Relaxed structures from a DFT study of these cases:
- W on Ga's site with added H near the interface of amorphous Al2O3 on amorphous InGaZnO4
- W on Ga's site near the interface of amorphous Al2O3 on amorphous InGaZnO4

They can include metastable forms and reference structures, such as a clean host or a free molecule. Learned potentials proposed many of the starting structures, and made any amorphous part.

A periodic cell (Al52Ga19In20O158WZn20, charge +3), relaxed in r2SCAN:
270
Lattice="11 0 0 0 11 0 0 0 25.6374" pbc="T T T"
O 7.565 9.488 0.216
O 0.256 9.912 0.227
Ga 8.289 3.749 0.302
In 2.571 3.945 0.506
O 5.677 7.186 0.622
Zn 6.955 0.262 0.683
Zn 3.537 0.533 0.665
In 9.399 9.086 1.034
Ga 5.687 5.307 1.054
O 8.975 5.315 1.089
In 3.565 7.515 1.075
O 1.382 7.722 1.133
O 5.845 3.235 1.165
In 10.949 6.137 1.153
O 3.836 5.381 1.343
O 9.074 2.645 1.591
Zn 10.973 2.888 1.618
O 3.318 9.841 1.633
O 0.411 0.965 1.735
O 3.091 2.185 1.655
Zn 1.442 9.653 1.819
O 0.931 4.452 2.17
O 5.814 0.281 2.366
O 8.766 10.618 2.434
Ga 5.757 2.116 2.547
O 9.619 7.547 2.517
O 6.399 5.573 2.84
Zn 8.45 5.813 2.932
Ga 10.338 0.318 3.059
O 4.308 7.717 3.074
Ga 2.831 2.01 3.443
Zn 8.826 2.889 3.474
O 0.365 9.738 3.471
In 4.248 9.896 3.514
O 1.02 6.707 3.678
O 7.127 2.12 3.804
O 4.58 2.703 3.885
Zn 4.967 4.712 3.9
Ga 10.718 7.986 3.937
Ga 1.309 4.875 3.952
In 7.352 10.921 4.085
O 9.404 4.537 4.235
Zn 2.847 7.117 4.181
In 6.048 7.334 4.247
O 2.914 0.399 4.3
O 1.652 3.02 4.389
O 10.098 1.484 4.47
O 3.2 5.206 4.547
O 6.001 9.399 4.504
O 7.945 6.876 4.959
Zn 1.534 10.164 5.005
O 2.89 8.812 5.079
Ga 5.772 2.455 5.432
O 8.751 10.068 5.437
O 6.195 4.269 5.483
Zn 0.101 2.974 5.628
O 10.674 8.149 5.747
O 6.646 0.943 5.927
O 0.844 4.921 5.896
In 8.351 4.984 5.939
O 5.086 6.843 6.099
In 2.781 4.025 6.297
In 9.744 0.564 6.431
In 8.676 8.225 6.499
O 4.186 2.375 6.569
Zn 0.301 6.559 6.71
O 0.814 10.773 6.721
In 3.838 8.279 6.846
Zn 2.753 0.921 6.896
O 9.736 2.655 7.03
O 1.527 2.537 7.174
Zn 5.74 5.37 7.191
O 4.146 10.388 7.187
O 9.418 6.319 7.375
O 1.719 7.702 7.627
In 6.391 10.811 7.583
O 7.077 8.804 7.714
O 7.451 4.439 7.762
Ga 0.819 9.332 7.884
O 4.028 4.54 7.991
O 8.456 0.426 8.117
Ga 4.403 2.6 8.496
In 8.086 2.559 8.511
O 6.089 1.881 8.661
In 0.225 3.068 8.746
O 10.153 9.083 8.67
O 3.311 1.127 9.025
Zn 8.551 5.521 9.008
O 4.146 8.302 8.965
Ga 3.879 10.236 9.066
O 5.963 6.084 9.287
O 1.975 9.786 9.371
In 6.3 8.136 9.494
O 10.952 1.189 9.615
Zn 2.247 7.704 9.59
O 9.43 3.814 9.672
Ga 4.469 5.168 9.71
O 5.691 10.371 9.652
In 9.397 10.913 9.942
O 1.619 4.028 10.001
Zn 1.678 0.586 10.066
O 8.407 7.057 10.243
Ga 10.046 7.933 10.157
O 4.429 3.417 10.313
Zn 6.125 1.148 10.52
O 0.59 6.993 10.474
O 8.065 1.45 10.578
O 3.423 6.414 10.721
Ga 2.797 3.114 11.176
O 9.848 9.403 11.325
In 0.923 5.272 11.635
O 5.82 8.491 11.619
O 2.179 1.475 11.685
In 9.143 2.784 11.736
Zn 7.825 6.338 12.036
W 4.426 7.283 12.029
O 3.472 9.155 12.017
O 5.271 1.079 12.231
O 10.916 3.575 12.336
O 8.153 4.528 12.424
O 5.705 6.113 12.359
O 2.744 4.384 12.499
Zn 5.164 10.201 12.497
O 10.105 0.993 12.816
Ga 0.914 1.334 13.012
Ga 9.864 9.076 13.13
O 8.379 7.838 13.217
Ga 2.201 9.228 13.336
O 3.502 7.131 13.534
O 0.573 8.293 13.484
Ga 5.934 1.98 13.655
O 7.769 2.17 13.738
O 0.327 5.659 13.663
Zn 3.978 4.412 13.887
O 1.573 10.841 13.922
O 5.799 3.791 13.983
Al 0.009 3.988 14.142
Al 7.723 4.045 14.062
O 6.318 10.076 14.155
O 1.014 2.538 14.346
Ga 7.153 8.463 14.399
Al 0.533 6.992 14.731
O 9.46 9.906 14.704
In 9.296 1.067 14.818
O 9.39 3.722 14.901
O 7.474 5.589 15.027
O 3.106 9.163 15.017
O 5.703 7.566 15.332
O 5.304 1.417 15.355
Al 3.673 7.49 15.436
O 4.118 5.688 15.484
O 3.126 3.437 15.731
O 1.97 6.76 15.67
Al 2.028 10.457 15.67
Al 6.167 10.922 15.729
Al 5.846 5.674 15.843
O 10.156 7.26 15.803
Al 1.394 2.507 16.087
O 0.683 4.272 16.059
Al 2.413 5.061 16.147
O 7.814 0.296 16.25
Al 8.586 6.45 16.169
O 8.022 8.284 16.194
O 2.323 1.037 16.297
Al 9.85 9.019 16.261
O 0.54 9.674 16.326
Al 4.619 2.735 16.416
O 10.558 1.85 16.487
Al 9.773 3.51 16.717
O 5.781 4.073 16.759
O 5.49 9.735 16.831
Al 6.405 8.17 17.029
O 8.913 5.074 17.228
O 8.067 2.756 17.291
O 3.943 7.67 17.35
O 6.728 6.364 17.38
O 2.742 10.165 17.626
Al 7.271 4.261 17.686
Al 7.881 1.108 17.821
O 4.311 1.956 17.939
O 2.511 5.214 17.892
Al 4.178 9.323 17.924
O 1.559 2.591 18.042
Al 1.019 9.595 18.038
Al 2.656 1.075 18.151
O 10.102 9.092 18.345
Al 2.722 6.869 18.414
O 10.325 3.482 18.516
O 1.353 7.961 18.545
O 6.458 0.491 18.655
Al 10.889 1.764 18.651
Al 1.151 4.285 18.686
O 6.749 8.469 18.745
O 0.883 0.192 18.8
O 9.33 0.78 18.753
O 0.114 5.73 18.85
Al 9.462 5.026 19.223
Al 7.211 6.751 19.207
Al 10.7 7.409 19.238
O 8.953 6.837 19.281
O 7.47 4.739 19.369
Al 5.117 1.497 19.496
Al 9.463 10.255 19.622
O 4.548 9.322 19.667
Al 6.371 9.944 19.841
O 3.351 0.857 19.868
O 3.438 6.734 20.005
O 0.461 1.894 20.428
O 1.859 4.237 20.371
O 5.927 6.366 20.364
O 5.993 2.787 20.454
O 7.999 10.15 20.513
Al 0.976 0.174 20.703
Al 6.131 4.601 20.828
Al 4.842 7.74 20.808
O 2.07 9.744 20.822
O 5.566 0.338 20.897
O 9.772 4.716 20.942
O 0.117 7.465 20.96
O 10.467 10.294 21.023
Al 3.753 10.453 20.981
Al 2.935 5.455 21.113
Al 1.274 2.978 21.497
O 6.211 8.764 21.466
O 4.365 4.543 21.648
Al 6.604 1.651 21.836
Al 0.051 5.784 21.826
Al 1.659 8.171 21.775
O 3.604 8.279 22.026
O 8.266 2.341 22.248
O 1.81 6.286 22.185
Al 7.592 9.611 22.159
O 7.185 4.851 22.309
Al 8.873 4.197 22.4
O 0.983 0.454 22.507
O 2.671 2.441 22.506
O 0.415 3.971 22.64
O 3.857 10.938 22.77
Al 4.125 3.344 22.933
Al 10.599 10.225 22.852
O 6.987 0.1 23.013
O 9.068 9.074 22.986
O 5.598 2.381 23.131
O 9.771 5.942 23.084
Al 2.444 0.839 23.308
O 0.761 8.851 23.263
O 5.02 6.456 23.539
Al 6.57 5.77 23.706
Al 4.139 7.924 23.65
Al 9.27 7.459 23.769
Al 5.344 10.845 23.755
Al 8.705 1.724 23.872
O 9.997 0.528 24.168
O 9.309 3.544 24.208
O 7.569 7.177 24.189
O 5.355 9.136 24.25
Al 0.096 3.933 24.34
O 4.051 3.473 24.694
O 2.822 8.059 24.775
O 2.129 0.515 24.965
Al 5.709 2.645 25.023
Al 1.035 8.394 25.006
O 6.684 4.617 25.09
O 5.194 0.815 25.248
O 7.497 1.957 25.175
O 1 5.148 25.213
O 10.266 7.656 25.225
Al 6.551 8.235 25.199
O 0.584 2.57 25.339
Al 0.426 0.74 25.494

A periodic cell (Al52Ga19In20O158WZn20, charge +3), relaxed in r2SCAN:
270
Lattice="11 0 0 0 11 0 0 0 25.6374" pbc="T T T"
O 7.585 9.48 0.234
Ga 8.297 3.742 0.321
O 0.275 9.918 0.253
In 2.582 3.936 0.495
Zn 6.957 0.258 0.639
Zn 3.558 0.518 0.639
O 5.728 7.174 0.667
In 3.589 7.492 1.031
Ga 5.703 5.289 1.082
O 9.005 5.287 1.147
O 1.4 7.714 1.136
In 9.417 9.069 1.06
O 5.872 3.212 1.188
In 10.97 6.135 1.161
O 3.849 5.372 1.33
O 3.129 2.179 1.622
O 9.065 2.615 1.608
Zn 10.96 2.881 1.621
O 3.365 9.791 1.552
O 0.445 0.972 1.759
Zn 1.492 9.641 1.819
O 0.947 4.424 2.169
O 5.851 0.242 2.337
O 8.826 10.579 2.481
Ga 5.783 2.071 2.559
O 9.661 7.531 2.562
O 6.422 5.499 2.885
Zn 8.516 5.767 2.998
O 4.345 7.675 3.035
Ga 10.397 0.291 3.086
Ga 2.838 1.959 3.393
In 4.337 9.845 3.412
Zn 8.807 2.813 3.486
O 0.429 9.715 3.489
O 1.056 6.659 3.686
O 7.126 2.031 3.855
O 4.585 2.629 3.901
Ga 1.359 4.818 3.935
Zn 5.008 4.631 3.963
Ga 10.797 7.972 3.957
O 2.972 0.309 4.133
Zn 2.895 7.058 4.112
In 7.416 10.854 4.111
In 6.103 7.275 4.195
O 9.406 4.422 4.311
O 1.664 2.937 4.385
O 6.067 9.321 4.437
O 10.11 1.425 4.514
O 3.218 5.13 4.537
O 7.987 6.784 4.974
O 2.939 8.764 5.036
Zn 1.65 10.174 4.976
Ga 5.71 2.289 5.465
O 8.825 10.012 5.484
Zn 0.004 2.984 5.584
O 6.169 4.103 5.569
O 10.777 8.097 5.791
O 6.572 0.769 5.939
O 0.857 4.836 5.855
In 8.314 4.894 5.987
O 5.095 6.719 6.007
In 2.758 3.847 6.239
In 9.803 0.508 6.5
In 8.755 8.154 6.511
O 4.108 2.134 6.603
Zn 0.345 6.45 6.68
O 0.928 10.685 6.732
In 3.844 8.11 6.754
O 9.686 2.599 7.05
Zn 2.584 0.851 7.153
O 1.438 2.469 7.176
Zn 5.668 5.241 7.188
O 9.481 6.228 7.372
O 4.271 9.966 7.494
O 1.869 7.567 7.636
In 6.424 10.692 7.648
O 7.098 8.678 7.661
O 7.449 4.42 7.847
Ga 0.862 9.188 7.83
O 3.926 4.363 7.938
O 8.466 0.356 8.16
Ga 4.398 2.505 8.513
In 8.051 2.508 8.527
O 10.173 8.96 8.563
O 6.074 1.768 8.67
In 0.225 2.969 8.792
Zn 8.697 5.427 9.006
O 5.583 6.132 8.971
O 3.344 0.944 9.084
Ga 3.971 10.084 9.339
In 6.421 7.973 9.449
O 1.998 9.583 9.364
O 0.016 1.004 9.484
Zn 2.035 7.544 9.645
O 9.455 3.737 9.692
Ga 4.212 5.143 9.668
O 5.88 10.261 9.748
O 1.663 3.876 10.002
O 4.303 8.281 9.963
In 9.366 10.947 10.023
Zn 1.669 0.358 10.138
Ga 9.939 7.901 10.086
O 8.269 7.022 10.168
O 4.42 3.378 10.269
O 0.359 6.82 10.391
Zn 6.14 1.079 10.585
O 8.047 1.492 10.593
O 3.087 6.258 10.712
Ga 2.853 2.966 11.196
O 9.736 9.345 11.27
In 1.046 5.204 11.596
O 2.133 1.361 11.682
In 9.102 2.826 11.786
O 5.612 6.301 11.795
W 4.306 7.527 11.791
Zn 7.716 6.37 12.039
O 3.305 9.439 11.976
O 5.187 1.253 12.244
O 10.915 3.562 12.321
O 5.725 8.685 12.312
O 8.14 4.598 12.416
O 2.753 4.199 12.53
O 10.059 0.996 12.746
Zn 4.85 10.454 12.757
Ga 0.857 1.363 13.01
Ga 9.76 9.065 13.106
O 8.262 7.879 13.205
O 3.399 7.237 13.305
Ga 2.092 9.304 13.329
O 0.504 8.321 13.38
O 0.42 5.659 13.581
Ga 5.947 2.065 13.687
O 7.787 2.243 13.735
Zn 4.001 4.471 13.85
O 5.827 3.891 13.933
Ga 6.733 8.567 13.965
O 1.467 10.889 13.983
Al 0.011 4.028 14.119
Al 7.718 4.133 14.066
O 6.281 10.33 14.207
O 0.968 2.554 14.35
Al 0.549 7.017 14.617
O 9.471 9.975 14.645
In 9.299 1.099 14.815
O 9.384 3.836 14.878
O 7.437 5.675 15.008
O 3.08 9.228 14.968
O 5.681 7.686 15.282
O 5.329 1.546 15.402
O 4.112 5.778 15.379
Al 3.646 7.563 15.387
O 1.961 6.823 15.594
O 3.108 3.51 15.728
O 10.174 7.296 15.652
Al 1.994 10.5 15.705
Al 6.191 0.047 15.813
Al 5.823 5.784 15.843
O 0.667 4.335 16.024
Al 1.375 2.564 16.086
Al 2.385 5.13 16.104
Al 8.603 6.551 16.083
Al 9.822 9.04 16.154
O 7.856 0.378 16.286
O 2.307 1.094 16.302
O 8.129 8.321 16.314
Al 4.594 2.836 16.442
O 0.493 9.712 16.351
O 10.528 1.929 16.475
Al 9.758 3.603 16.7
O 5.751 4.175 16.746
O 5.493 9.806 16.839
Al 6.498 8.288 16.988
O 8.897 5.189 17.195
O 8.052 2.86 17.278
O 3.892 7.721 17.296
O 6.652 6.455 17.376
O 2.722 10.203 17.605
Al 7.258 4.377 17.653
Al 7.903 1.215 17.842
O 2.481 5.281 17.85
Al 4.167 9.354 17.898
O 4.287 2.04 17.954
O 1.538 2.658 18.036
Al 0.977 9.637 18.067
Al 2.635 1.13 18.153
Al 2.711 6.924 18.395
O 10.311 3.562 18.501
O 10.145 9.148 18.469
O 6.461 0.581 18.639
O 1.357 8.011 18.568
Al 10.888 1.841 18.665
Al 1.136 4.359 18.679
O 6.738 8.548 18.743
O 0.893 0.26 18.806
O 9.335 0.867 18.789
O 0.102 5.802 18.873
Al 9.445 5.1 19.232
Al 7.197 6.831 19.188
O 7.462 4.804 19.35
O 8.936 6.895 19.329
Al 10.683 7.486 19.276
Al 5.114 1.568 19.493
O 4.532 9.377 19.652
Al 9.464 10.33 19.65
Al 6.366 10.011 19.827
O 3.342 0.914 19.867
O 3.454 6.769 19.973
O 0.464 1.955 20.436
O 1.87 4.286 20.358
O 5.94 6.427 20.374
O 6.003 2.842 20.46
O 7.987 10.222 20.518
Al 0.975 0.231 20.715
Al 6.148 4.66 20.821
Al 4.84 7.797 20.776
O 2.069 9.793 20.841
O 5.561 0.395 20.884
O 9.775 4.75 20.944
O 0.111 7.513 20.997
Al 3.752 10.512 20.963
Al 2.948 5.505 21.097
O 10.457 10.372 21.057
Al 1.297 3.029 21.494
O 6.195 8.826 21.463
O 4.377 4.597 21.649
Al 6.612 1.692 21.832
Al 0.056 5.819 21.827
Al 1.662 8.209 21.785
O 3.607 8.277 22.022
Al 7.596 9.644 22.149
O 1.817 6.316 22.178
O 8.281 2.367 22.253
O 7.195 4.88 22.316
Al 8.885 4.226 22.403
O 0.991 0.507 22.52
O 2.694 2.483 22.504
O 0.422 3.997 22.645
O 3.865 10.96 22.763
Al 4.147 3.39 22.93
Al 10.607 10.264 22.865
O 6.987 0.126 23.011
O 9.066 9.097 22.987
O 5.619 2.427 23.131
O 9.783 5.961 23.096
Al 2.461 0.878 23.307
O 0.766 8.891 23.279
O 5.029 6.455 23.611
Al 4.148 7.924 23.641
Al 6.585 5.773 23.729
Al 5.35 10.839 23.741
Al 9.277 7.483 23.768
Al 8.72 1.743 23.872
O 10.005 0.541 24.188
O 9.318 3.56 24.225
O 7.585 7.181 24.202
Al 0.105 3.943 24.342
O 5.361 9.136 24.264
O 4.07 3.486 24.697
O 2.82 8.05 24.756
O 2.139 0.53 24.96
Al 5.722 2.652 25.022
Al 1.041 8.405 25.011
O 6.704 4.615 25.115
O 5.208 0.821 25.227
O 7.51 1.96 25.175
O 1.012 5.152 25.22
O 10.273 7.664 25.235
Al 6.562 8.229 25.212
O 0.588 2.578 25.351
Al 0.442 0.744 25.505

A periodic cell (Al52Ga19In20O158WZn20, charge +3), relaxed in r2SCAN:
270
Lattice="11 0 0 0 11 0 0 0 25.6374" pbc="T T T"
O 7.571 9.479 0.228
O 0.264 9.909 0.24
Ga 8.302 3.74 0.309
In 2.583 3.942 0.501
Zn 6.942 0.25 0.667
Zn 3.54 0.523 0.661
O 5.697 7.185 0.655
In 9.405 9.079 1.045
Ga 5.705 5.303 1.056
O 8.984 5.3 1.123
In 10.95 6.133 1.142
In 3.574 7.505 1.08
O 1.387 7.713 1.139
O 5.848 3.222 1.173
O 3.852 5.367 1.366
O 9.078 2.635 1.608
Zn 10.977 2.889 1.621
O 3.327 9.828 1.631
O 0.422 0.968 1.749
O 3.1 2.182 1.655
Zn 1.452 9.644 1.826
O 0.941 4.455 2.171
O 5.814 0.264 2.361
Ga 5.752 2.095 2.549
O 9.63 7.538 2.538
O 8.787 10.598 2.465
O 6.412 5.553 2.857
Zn 8.478 5.793 2.976
Ga 10.353 0.319 3.075
O 4.312 7.705 3.082
Ga 2.812 2.006 3.437
Zn 8.802 2.885 3.481
O 0.384 9.741 3.486
In 4.262 9.887 3.509
O 1.047 6.713 3.697
O 7.118 2.089 3.814
O 4.571 2.694 3.893
Zn 4.96 4.689 3.86
Ga 1.34 4.881 3.942
Ga 10.741 7.989 3.943
In 7.361 10.905 4.091
Zn 2.869 7.119 4.209
In 6.064 7.319 4.238
O 2.927 0.395 4.278
O 9.403 4.5 4.295
O 1.649 3.025 4.399
O 10.098 1.483 4.493
O 6.02 9.374 4.487
O 3.223 5.199 4.57
O 7.94 6.839 5.002
Zn 1.556 10.186 5.015
O 2.902 8.821 5.093
Ga 5.729 2.418 5.434
O 6.237 4.208 5.486
O 8.73 10.096 5.502
Zn 0.026 3.043 5.59
O 10.665 8.157 5.753
O 6.55 0.888 5.913
O 0.844 4.942 5.887
In 8.354 4.951 6.019
O 5.079 6.86 6.099
In 2.739 4.028 6.319
In 9.734 0.615 6.465
In 8.672 8.227 6.511
O 4.155 2.429 6.629
Zn 0.317 6.575 6.709
O 0.81 10.792 6.724
In 3.824 8.287 6.872
Zn 2.704 0.932 6.976
O 9.605 2.779 6.991
Zn 5.648 5.294 7.039
O 1.455 2.557 7.171
O 4.127 10.388 7.222
O 9.449 6.301 7.383
O 1.711 7.712 7.635
In 6.383 10.799 7.599
O 7.053 8.771 7.734
O 7.304 4.625 7.911
Ga 0.788 9.334 7.873
O 4.027 4.672 8.016
O 8.422 0.486 8.125
Ga 4.386 2.607 8.549
In 8.025 2.638 8.541
O 10.106 9.111 8.636
O 6.071 1.893 8.676
In 0.208 3.118 8.764
O 3.286 1.116 9.03
Zn 8.66 5.558 9.039
O 4.154 8.282 8.985
Ga 3.868 10.215 9.104
O 1.95 9.768 9.369
O 10.938 1.186 9.501
In 6.314 8.168 9.549
Zn 2.171 7.715 9.627
O 9.422 3.843 9.663
O 5.694 10.373 9.666
Ga 4.178 5.207 9.79
Zn 1.631 0.566 10.045
O 1.644 4.044 9.996
In 9.37 10.968 9.956
Ga 9.968 7.976 10.135
O 8.307 7.105 10.204
O 4.349 3.422 10.301
O 5.553 6.319 10.293
O 0.454 6.974 10.414
Zn 6.131 1.141 10.545
O 8.058 1.517 10.579
O 3.113 6.414 10.838
Ga 2.746 3.065 11.214
O 9.788 9.43 11.31
O 2.136 1.423 11.662
In 1.011 5.349 11.654
O 5.907 8.492 11.692
In 9.144 2.811 11.784
W 4.491 7.289 11.942
O 3.54 9.196 11.927
Zn 7.775 6.371 12.043
O 5.277 1.091 12.245
O 10.923 3.636 12.297
O 8.1 4.566 12.405
O 2.748 4.308 12.544
Zn 5.144 10.213 12.562
O 10.112 0.984 12.783
O 5.545 6.206 12.862
Ga 0.926 1.249 13.032
Ga 9.874 9.082 13.123
O 8.377 7.847 13.21
Ga 2.285 9.108 13.305
O 3.339 7.258 13.4
O 0.568 8.287 13.455
Ga 5.962 1.976 13.669
O 7.807 2.177 13.704
Zn 4.176 4.632 13.683
O 0.377 5.662 13.665
O 1.616 10.757 13.87
O 5.855 3.775 14.012
Al 0.037 3.987 14.115
Al 7.735 4.069 14.063
O 6.33 10.089 14.173
O 0.99 2.498 14.325
Ga 7.135 8.455 14.389
Al 0.547 7.003 14.725
O 9.479 9.921 14.694
In 9.312 1.074 14.815
O 9.404 3.743 14.87
O 7.488 5.606 15.036
O 3.162 9.178 15.021
O 5.327 1.426 15.361
O 4.126 5.698 15.399
Al 3.679 7.491 15.386
O 5.705 7.585 15.354
Al 2.04 10.439 15.626
O 1.983 6.771 15.669
Al 6.18 10.93 15.749
O 3.108 3.424 15.767
Al 5.849 5.698 15.833
O 10.165 7.268 15.792
O 0.682 4.265 16.028
Al 1.425 2.51 16.065
Al 2.432 5.053 16.102
O 7.832 0.307 16.249
Al 8.597 6.466 16.173
O 8.031 8.298 16.185
Al 9.859 9.027 16.25
O 2.314 1.014 16.272
O 0.558 9.662 16.306
Al 4.619 2.759 16.4
O 10.558 1.854 16.476
Al 9.8 3.527 16.694
O 5.771 4.106 16.761
O 5.508 9.747 16.852
Al 6.42 8.182 17.034
O 8.935 5.086 17.224
O 8.072 2.778 17.27
O 3.956 7.661 17.335
O 6.752 6.374 17.379
O 2.754 10.168 17.635
Al 7.278 4.284 17.671
Al 7.897 1.131 17.815
O 4.326 1.952 17.919
O 2.517 5.213 17.857
Al 4.181 9.311 17.914
O 1.566 2.579 18.029
Al 1.032 9.598 18.019
Al 2.671 1.07 18.126
O 10.108 9.099 18.33
Al 2.725 6.865 18.385
O 10.343 3.488 18.502
O 1.362 7.966 18.538
Al 10.904 1.766 18.638
O 6.48 0.508 18.655
Al 1.172 4.282 18.667
O 0.883 0.184 18.797
O 9.339 0.795 18.754
O 6.766 8.473 18.751
O 0.138 5.731 18.858
Al 9.48 5.027 19.21
Al 7.228 6.755 19.207
Al 10.716 7.414 19.231
O 8.971 6.839 19.276
O 7.479 4.747 19.362
Al 5.128 1.509 19.48
Al 9.476 10.263 19.611
O 4.558 9.327 19.663
Al 6.383 9.955 19.831
O 3.36 0.871 19.856
O 3.446 6.731 19.98
O 0.471 1.892 20.422
O 1.88 4.228 20.357
O 5.941 6.375 20.368
O 5.999 2.796 20.454
O 8.01 10.155 20.509
Al 0.985 0.171 20.695
Al 6.144 4.608 20.823
Al 4.846 7.748 20.789
O 2.092 9.748 20.833
O 5.573 0.347 20.89
O 9.777 4.72 20.934
O 0.126 7.474 20.957
O 10.477 10.29 21.018
Al 3.769 10.476 20.962
Al 2.945 5.458 21.094
Al 1.287 2.977 21.486
O 6.212 8.773 21.468
O 4.376 4.556 21.652
Al 6.609 1.656 21.831
Al 0.054 5.788 21.812
Al 1.673 8.168 21.772
O 3.611 8.236 22.03
O 1.812 6.274 22.172
Al 7.601 9.613 22.15
O 8.275 2.34 22.251
O 7.197 4.85 22.311
Al 8.887 4.193 22.395
O 0.988 0.454 22.504
O 2.682 2.442 22.508
O 0.411 3.956 22.632
Al 10.609 10.222 22.844
O 3.865 10.931 22.763
Al 4.135 3.351 22.93
O 6.993 0.1 23.012
O 9.074 9.073 22.985
O 5.609 2.388 23.132
O 9.785 5.942 23.082
Al 2.452 0.835 23.302
O 0.77 8.848 23.266
O 5.032 6.437 23.602
Al 6.588 5.759 23.714
Al 4.147 7.905 23.655
Al 5.35 10.83 23.747
Al 9.281 7.459 23.766
Al 8.711 1.718 23.872
O 10.005 0.524 24.173
O 9.316 3.541 24.218
O 7.584 7.168 24.2
Al 0.106 3.924 24.333
O 5.36 9.125 24.256
O 4.062 3.473 24.696
O 2.83 8.05 24.782
O 2.135 0.512 24.961
Al 5.716 2.638 25.023
Al 1.044 8.393 25.009
O 6.703 4.611 25.105
O 5.197 0.807 25.24
O 7.504 1.949 25.18
O 1.01 5.14 25.21
O 10.271 7.654 25.23
Al 6.558 8.223 25.204
O 0.59 2.567 25.347
Al 0.432 0.736 25.497
